Relaxed structures: Pbcn Rh2O3(001) on Pa-3 MgTe2(110)

2 cells of Rh2O3(001) on 1 of MgTe2(110), with [100] along [001]; the film is strained by −2.8% and −3.8% in the plane and +3.0% along its normal. The learned potential PET-MAD placed the film on the substrate, for up to three pairs of terminations. DFT then relaxed up to 6 Å on each side of the interface, with the rest of the substrate held and the rest of the film rigid, and the same atoms of each slab alone.

The interface (18 Mg, 108 O, 72 Rh and 36 Te atoms), relaxed in r2SCAN+rVV10:
234
Lattice="7.0431 0 0 0 9.9604 0 0 0 60.48" pbc="T T F"
Te 4.68 4.923 6.643
Te 4.367 8.888 7.717
Te 2.595 1.087 7.797
Mg 7.023 5.008 8.189
Mg 6.939 0.112 8.276
Te 2.855 5.048 8.746
Te 6.169 2.602 9.278
Mg 3.574 7.519 10.217
Mg 3.378 2.477 10.267
Te 0.875 8.564 10.398
Te 6.234 6.386 10.476
Te 0.774 2.488 11.53
Te 4.297 0.016 11.675
Mg 0 0 12.825
Te 4.319 3.852 12.825
Mg 0 4.98 12.825
Te 2.724 6.108 12.825
Te 2.724 0 13.952
Te 6.246 7.47 14.187
Te 6.246 1.362 15.315
Mg 3.522 2.49 15.315
Te 0.797 3.618 15.315
Mg 3.522 7.47 15.315
Te 0.797 7.47 16.443
Te 4.319 4.98 16.677
Mg 0 0 17.805
Te 2.724 1.128 17.805
Mg 0 4.98 17.805
Te 4.319 8.832 17.805
Te 2.724 4.98 18.933
Te 6.246 2.49 19.167
Mg 3.522 2.49 20.295
Te 6.246 6.342 20.295
Mg 3.522 7.47 20.295
Te 0.797 8.598 20.295
Te 0.797 2.49 21.423
Te 4.319 0 21.657
Mg 0 0 22.785
Te 4.319 3.852 22.785
Mg 0 4.98 22.785
Te 2.724 6.108 22.785
Te 2.746 9.909 23.951
Te 6.249 7.509 24.201
Mg 3.576 2.509 25.177
Mg 3.472 7.315 25.246
Te 0.786 3.68 25.286
Te 6.28 1.387 25.368
Te 0.816 7.696 26.45
Te 4.616 4.926 26.463
Te 2.563 1.645 27.746
Mg 6.802 0.955 28.361
Mg 6.68 5.938 28.41
Te 3.471 9.044 28.381
Te 2.767 4.927 28.571
O 5.237 1.762 29.233
O 5.179 6.848 29.278
O 6.412 4.485 29.843
O 0.708 1.919 29.921
O 0.759 6.877 29.916
O 6.506 9.427 29.868
Rh 2.545 2.733 30.281
Rh 4.661 0.205 30.377
Rh 4.547 5.265 30.423
Rh 2.607 7.641 30.438
Rh 6.079 2.717 30.728
Rh 1.142 0.156 30.786
Rh 1.099 5.108 30.813
Rh 6.13 7.686 30.773
O 2.956 0.933 31.212
O 4.267 3.424 31.228
O 4.312 8.376 31.319
O 2.912 5.888 31.374
O 5.415 1.193 31.983
O 1.877 3.624 31.982
O 5.444 6.152 32.005
O 1.865 8.631 31.953
O 0.828 0.912 32.706
O 6.461 3.424 32.693
O 6.487 8.396 32.722
O 0.81 5.887 32.76
Rh 2.658 0.208 33.196
Rh 4.639 2.696 33.177
Rh 2.632 5.165 33.244
Rh 4.664 7.67 33.211
Rh 6.17 0.215 33.532
Rh 1.115 2.691 33.522
Rh 1.134 7.679 33.53
Rh 6.163 5.182 33.552
O 2.947 1.979 34.023
O 4.335 4.465 34.04
O 2.963 6.954 34.04
O 4.348 9.458 34.032
O 5.403 1.744 34.746
O 1.882 4.204 34.781
O 5.409 6.71 34.77
O 1.894 9.206 34.751
O 0.821 1.982 35.473
O 6.476 4.468 35.475
O 0.821 6.962 35.473
O 6.476 9.448 35.475
Rh 4.648 0.202 35.973
Rh 2.639 2.686 35.974
Rh 4.648 5.183 35.973
Rh 2.639 7.666 35.974
Rh 1.134 0.205 36.315
Rh 6.164 2.688 36.312
Rh 1.134 5.185 36.315
Rh 6.164 7.668 36.312
O 2.95 0.907 36.816
O 4.338 3.401 36.809
O 2.95 5.887 36.816
O 4.338 8.381 36.809
O 5.41 1.157 37.525
O 1.887 3.65 37.53
O 5.41 6.138 37.525
O 1.887 8.631 37.53
O 6.471 3.398 38.243
O 6.471 8.378 38.243
O 0.818 0.912 38.253
O 0.818 5.892 38.253
Rh 2.643 0.198 38.748
Rh 4.654 2.692 38.743
Rh 2.643 5.178 38.748
Rh 4.654 7.673 38.743
Rh 6.159 0.195 39.083
Rh 1.126 2.695 39.083
Rh 6.159 5.175 39.083
Rh 1.126 7.675 39.083
O 2.955 1.981 39.58
O 4.344 4.469 39.583
O 2.955 6.961 39.58
O 4.344 9.45 39.583
O 5.406 1.729 40.296
O 1.884 4.22 40.303
O 5.406 6.709 40.296
O 1.884 9.2 40.303
O 0.821 1.982 41.014
O 6.476 4.468 41.016
O 0.821 6.962 41.014
O 6.476 9.448 41.016
Rh 4.648 0.202 41.514
Rh 2.639 2.686 41.514
Rh 4.648 5.183 41.514
Rh 2.639 7.666 41.514
Rh 1.134 0.205 41.856
Rh 6.164 2.688 41.852
Rh 1.134 5.185 41.856
Rh 6.164 7.668 41.852
O 2.95 0.907 42.357
O 4.338 3.401 42.35
O 2.95 5.887 42.357
O 4.338 8.381 42.35
O 5.41 1.157 43.066
O 1.887 3.65 43.071
O 5.41 6.138 43.066
O 1.887 8.631 43.071
O 0.818 0.912 43.793
O 6.471 3.398 43.784
O 0.818 5.892 43.793
O 6.471 8.378 43.784
Rh 2.643 0.198 44.289
Rh 4.654 2.692 44.284
Rh 2.643 5.178 44.289
Rh 4.654 7.673 44.284
Rh 6.159 0.195 44.624
Rh 1.126 2.695 44.624
Rh 6.159 5.175 44.624
Rh 1.126 7.675 44.624
O 2.955 1.981 45.121
O 4.344 4.469 45.123
O 2.955 6.961 45.121
O 4.344 9.45 45.123
O 5.406 1.729 45.836
O 1.884 4.22 45.843
O 5.406 6.709 45.836
O 1.884 9.2 45.843
O 0.821 1.982 46.555
O 6.476 4.468 46.557
O 0.821 6.962 46.555
O 6.476 9.448 46.557
Rh 4.648 0.202 47.055
Rh 2.639 2.686 47.055
Rh 4.648 5.183 47.055
Rh 2.639 7.666 47.055
Rh 1.134 0.205 47.397
Rh 6.164 2.688 47.393
Rh 1.134 5.185 47.397
Rh 6.164 7.668 47.393
O 2.95 0.907 47.898
O 4.338 3.401 47.891
O 2.95 5.887 47.898
O 4.338 8.381 47.891
O 5.41 1.165 48.595
O 1.88 3.64 48.603
O 5.41 6.145 48.595
O 1.88 8.62 48.603
O 0.825 0.914 49.338
O 6.479 3.41 49.334
O 0.825 5.894 49.338
O 6.479 8.39 49.334
Rh 2.659 0.198 49.815
Rh 4.65 2.707 49.815
Rh 2.659 5.179 49.815
Rh 4.65 7.687 49.815
Rh 6.159 0.214 50.172
Rh 1.148 2.691 50.185
Rh 6.159 5.194 50.172
Rh 1.148 7.671 50.185
O 2.961 1.963 50.605
O 4.346 4.477 50.64
O 2.961 6.944 50.605
O 4.346 9.457 50.64
O 5.411 1.762 51.359
O 1.973 4.196 51.383
O 5.411 6.742 51.359
O 1.973 9.176 51.383
O 0.859 2.01 52.141
O 6.492 4.481 52.05
O 0.859 6.991 52.141
O 6.492 9.461 52.05
Rh 4.684 0.237 52.7
Rh 2.684 2.751 52.684
Rh 4.684 5.217 52.7
Rh 2.684 7.731 52.684
Rh 1.189 0.119 52.855
Rh 6.18 2.687 52.934
Rh 1.189 5.1 52.855
Rh 6.18 7.667 52.934
O 2.95 0.946 53.417
O 4.382 3.454 53.428
O 2.95 5.926 53.417
O 4.382 8.434 53.428
O 5.817 1.099 53.982
O 5.817 6.079 53.982

The strained slab of Pbcn Rh2O3(001) alone (108 O and 72 Rh atoms), relaxed in r2SCAN+rVV10:
180
Lattice="7.0431 0 0 0 9.9604 0 0 0 38.4" pbc="T T F"
O 4.834 1.895 6.91
O 4.833 6.875 6.91
O 0.71 2.023 7.483
O 6.328 4.503 7.474
O 0.71 7.003 7.484
O 6.328 9.483 7.474
Rh 4.526 0.282 7.946
Rh 4.526 5.262 7.946
Rh 2.514 2.821 8.043
Rh 2.515 7.801 8.043
Rh 0.958 0.246 8.237
Rh 6.011 2.736 8.208
Rh 0.958 5.226 8.237
Rh 6.01 7.716 8.208
O 2.822 0.958 8.75
O 2.822 5.938 8.75
O 4.217 3.47 8.859
O 4.217 8.451 8.859
O 5.313 1.18 9.506
O 1.694 3.713 9.497
O 5.313 6.161 9.506
O 1.694 8.693 9.496
O 0.724 0.944 10.249
O 6.381 3.427 10.238
O 0.724 5.924 10.249
O 6.381 8.407 10.238
Rh 2.538 0.235 10.709
Rh 4.564 2.711 10.721
Rh 2.538 5.215 10.709
Rh 4.564 7.691 10.721
Rh 6.068 0.218 11.055
Rh 1.023 2.725 11.061
Rh 6.068 5.198 11.055
Rh 1.023 7.705 11.06
O 2.863 2.006 11.545
O 4.243 4.491 11.548
O 2.863 6.986 11.545
O 4.243 9.472 11.548
O 5.314 1.752 12.284
O 1.798 4.252 12.276
O 5.314 6.732 12.284
O 1.798 9.232 12.276
O 0.733 2.009 12.99
O 6.388 4.495 12.992
O 0.733 6.989 12.99
O 6.388 9.475 12.992
Rh 4.56 0.229 13.49
Rh 2.551 2.712 13.49
Rh 4.56 5.209 13.49
Rh 2.551 7.692 13.49
Rh 1.046 0.232 13.832
Rh 6.076 2.715 13.828
Rh 1.046 5.212 13.832
Rh 6.076 7.695 13.828
O 2.862 0.934 14.333
O 4.25 3.427 14.326
O 2.862 5.914 14.333
O 4.25 8.408 14.326
O 5.322 1.184 15.042
O 1.799 3.677 15.047
O 5.322 6.164 15.042
O 1.799 8.657 15.047
O 0.73 0.938 15.77
O 6.383 3.424 15.76
O 0.73 5.918 15.77
O 6.383 8.404 15.76
Rh 2.555 0.224 16.265
Rh 4.566 2.719 16.26
Rh 2.555 5.204 16.265
Rh 4.566 7.699 16.26
Rh 6.071 0.221 16.6
Rh 1.038 2.721 16.6
Rh 6.071 5.201 16.6
Rh 1.038 7.701 16.6
O 2.866 2.007 17.097
O 4.256 4.496 17.099
O 2.866 6.988 17.097
O 4.256 9.476 17.099
O 5.318 1.756 17.812
O 1.796 4.246 17.82
O 5.318 6.736 17.812
O 1.796 9.226 17.82
O 0.733 2.009 18.531
O 6.388 4.495 18.533
O 0.733 6.989 18.531
O 6.388 9.475 18.533
Rh 4.56 0.229 19.031
Rh 2.551 2.712 19.031
Rh 4.56 5.209 19.031
Rh 2.551 7.692 19.031
Rh 1.046 0.232 19.373
Rh 6.076 2.715 19.369
Rh 1.046 5.212 19.373
Rh 6.076 7.695 19.369
O 2.862 0.934 19.874
O 4.25 3.427 19.867
O 2.862 5.914 19.874
O 4.25 8.408 19.867
O 5.322 1.184 20.583
O 1.799 3.677 20.588
O 5.322 6.164 20.583
O 1.799 8.657 20.588
O 0.73 0.938 21.31
O 6.383 3.424 21.3
O 0.73 5.918 21.31
O 6.383 8.404 21.3
Rh 2.555 0.224 21.806
Rh 4.566 2.719 21.801
Rh 2.555 5.204 21.806
Rh 4.566 7.699 21.801
Rh 6.071 0.221 22.141
Rh 1.038 2.721 22.14
Rh 6.071 5.201 22.141
Rh 1.038 7.701 22.14
O 2.866 2.007 22.637
O 4.256 4.496 22.64
O 2.866 6.988 22.637
O 4.256 9.476 22.64
O 5.318 1.756 23.353
O 1.796 4.246 23.36
O 5.318 6.736 23.353
O 1.796 9.226 23.36
O 0.733 2.009 24.072
O 6.388 4.495 24.073
O 0.733 6.989 24.072
O 6.388 9.475 24.073
Rh 4.56 0.229 24.572
Rh 2.551 2.712 24.572
Rh 4.56 5.209 24.572
Rh 2.551 7.692 24.572
Rh 1.046 0.232 24.913
Rh 6.076 2.715 24.91
Rh 1.046 5.212 24.913
Rh 6.076 7.695 24.91
O 2.862 0.934 25.415
O 4.25 3.427 25.408
O 2.862 5.914 25.415
O 4.25 8.408 25.408
O 5.322 1.191 26.112
O 1.792 3.666 26.119
O 5.322 6.171 26.112
O 1.792 8.647 26.119
O 0.737 0.941 26.855
O 6.39 3.436 26.851
O 0.737 5.921 26.855
O 6.39 8.417 26.851
Rh 2.571 0.225 27.332
Rh 4.562 2.733 27.332
Rh 2.571 5.205 27.332
Rh 4.562 7.713 27.332
Rh 6.07 0.241 27.689
Rh 1.06 2.717 27.702
Rh 6.07 5.221 27.689
Rh 1.06 7.697 27.702
O 2.873 1.99 28.121
O 2.873 6.97 28.121
O 4.258 4.504 28.157
O 4.258 9.484 28.157
O 5.323 1.788 28.876
O 1.885 4.222 28.9
O 5.323 6.769 28.876
O 1.885 9.202 28.9
O 6.404 4.508 29.567
O 6.404 9.488 29.567
O 0.77 2.037 29.658
O 0.77 7.017 29.658
Rh 4.596 0.264 30.217
Rh 2.596 2.777 30.201
Rh 4.596 5.244 30.217
Rh 2.596 7.758 30.201
Rh 1.101 0.146 30.372
Rh 1.101 5.126 30.372
Rh 6.092 2.713 30.451
Rh 6.092 7.693 30.451
O 2.862 0.973 30.934
O 4.294 3.48 30.945
O 2.862 5.953 30.934
O 4.294 8.46 30.945
O 5.729 1.125 31.499
O 5.729 6.106 31.499
